Relaxed structures: Pnnm CuSe2(010) on P6/mmm ZrB2(10-11)

3 cells of CuSe2(010) on 4 of ZrB2(10-11), with [101] along [1-210]; the film is strained by +3.3% and −2.1% in the plane and −0.6% along its normal. The learned potential PET-MAD placed the film on the substrate, for up to three pairs of terminations. DFT then relaxed up to 6 Å on each side of the interface, with the rest of the substrate held and the rest of the film rigid, and the same atoms of each slab alone.

The interface (48 B, 12 Cu, 24 Se and 24 Zr atoms), relaxed in r2SCAN+rVV10:
108
Lattice="-6.3291 0 0 0 -8.965 0 0 0 38.4" pbc="T T F"
B -6.327 -6.495 6.863
B -3.163 -6.495 6.863
B -4.745 -2.013 6.863
B -1.581 -2.013 6.863
Zr -4.746 -8.394 7.11
Zr -1.582 -8.394 7.11
Zr -3.164 -3.911 7.11
Zr 0.001 -3.911 7.11
B -4.745 -5.885 7.34
B -1.581 -5.885 7.34
B -6.327 -1.402 7.34
B -3.163 -1.402 7.34
B -4.746 -4.738 8.889
B -1.582 -4.738 8.889
B -3.164 -0.256 8.889
B 0.001 -0.256 8.889
Zr -3.165 -6.7 9.285
Zr 0 -6.7 9.285
Zr -4.747 -2.218 9.285
Zr -1.583 -2.218 9.285
B -4.747 -8.658 9.594
B -1.583 -8.658 9.594
B -3.165 -4.175 9.594
B 0 -4.175 9.594
B -4.746 -7.543 11.064
B -1.582 -7.543 11.064
B -3.164 -3.06 11.064
B 0 -3.06 11.064
Zr -4.747 -5.016 11.419
Zr -1.582 -5.016 11.419
Zr -3.164 -0.533 11.419
Zr 0 -0.533 11.419
B -3.165 -6.989 11.776
B 0 -6.989 11.776
B -4.747 -2.506 11.776
B -1.582 -2.506 11.776
B -3.165 -5.872 13.222
B 0 -5.872 13.222
B -4.747 -1.389 13.222
B -1.582 -1.389 13.222
Zr -4.748 -7.846 13.574
Zr -1.582 -7.839 13.576
Zr -3.167 -3.354 13.586
Zr 0 -3.357 13.584
B -4.75 -5.307 13.937
B -1.581 -5.305 13.941
B -6.328 -0.827 13.939
B -3.167 -0.826 13.942
B -3.163 -8.674 15.418
B -0.002 -8.676 15.412
B -4.747 -4.192 15.428
B -1.588 -4.187 15.427
Zr -3.165 -6.152 15.713
Zr -0.002 -6.138 15.727
Zr -1.585 -1.658 15.735
Zr -4.752 -1.657 15.756
B -4.753 -8.111 16.119
B -1.575 -8.102 16.102
B -3.177 -3.619 16.117
B -0.001 -3.631 16.143
B -4.746 -6.983 17.507
B -1.576 -6.963 17.468
B -3.177 -2.492 17.524
B -0.005 -2.503 17.572
Zr -0.033 -8.925 18.025
Zr -4.718 -4.478 18.014
Zr -1.609 -4.458 18.038
Zr -3.135 -8.888 18.058
B -6.322 -6.471 18.148
B -3.163 -6.44 18.072
B -1.602 -1.989 18.1
B -4.754 -1.959 18.205
Se -0.038 -5.485 19.929
Se -4.771 -0.888 19.95
Cu -2.989 -6.678 20.067
Cu -1.47 -2.015 20.158
Se -1.547 -8.622 20.306
Se -3.177 -3.689 20.265
Se -3.228 -5.372 21.998
Se -0.185 -2.503 22.143
Cu -5.488 -4.606 22.181
Se -4.309 -8.817 23.789
Se -1.976 -2.74 23.856
Se -0.08 -5.791 24.019
Cu -2.368 -5.124 24.741
Cu -0.18 -8.137 24.789
Cu -4.593 -2.089 24.88
Se -2.677 -7.618 25.061
Se -4.743 -4.547 25.282
Se -0.621 -1.52 25.393
Se -5.784 -7.577 27.08
Se -1.564 -4.588 27.08
Se -3.674 -1.6 27.08
Cu -3.409 -8.138 27.824
Cu -5.519 -5.15 27.824
Cu -1.299 -2.161 27.824
Se -1.014 -8.68 28.438
Se -3.124 -5.692 28.438
Se -5.234 -2.703 28.438
Se -4.107 -8.628 30.348
Se -6.216 -5.64 30.348
Se -1.997 -2.651 30.348
Cu -0.258 -8.145 30.688
Cu -2.368 -5.156 30.688
Cu -4.478 -2.168 30.688
Se -2.474 -7.47 31.613
Se -4.584 -4.482 31.613
Se -0.365 -1.493 31.613

The strained slab of Pnnm CuSe2(010) alone (12 Cu and 24 Se atoms), relaxed in r2SCAN+rVV10:
36
Lattice="-6.3291 0 0 0 -8.965 0 0 0 24" pbc="T T F"
Se -5.663 -7.444 6.626
Se -1.443 -4.455 6.627
Se -3.554 -1.467 6.627
Cu -3.447 -8.114 7.526
Cu -5.556 -5.126 7.526
Cu -1.337 -2.137 7.526
Se -0.993 -8.62 7.866
Se -3.103 -5.632 7.867
Se -5.213 -2.644 7.866
Se -4.222 -8.666 9.806
Se -0.003 -5.677 9.806
Se -2.113 -2.689 9.806
Cu -0.28 -8.112 10.436
Cu -2.39 -5.124 10.436
Cu -4.499 -2.135 10.438
Se -2.649 -7.547 11.137
Se -4.759 -4.559 11.138
Se -0.539 -1.57 11.138
Se -5.812 -7.55 12.847
Se -1.593 -4.562 12.847
Se -3.702 -1.574 12.847
Cu -3.438 -8.112 13.591
Cu -5.547 -5.123 13.591
Cu -1.328 -2.135 13.591
Se -1.043 -8.654 14.205
Se -3.153 -5.665 14.205
Se -5.262 -2.677 14.205
Se -4.135 -8.602 16.115
Se -6.245 -5.614 16.115
Se -2.025 -2.625 16.115
Cu -0.286 -8.118 16.454
Cu -2.396 -5.13 16.454
Cu -4.506 -2.141 16.454
Se -2.503 -7.444 17.38
Se -4.613 -4.455 17.38
Se -0.393 -1.467 17.38
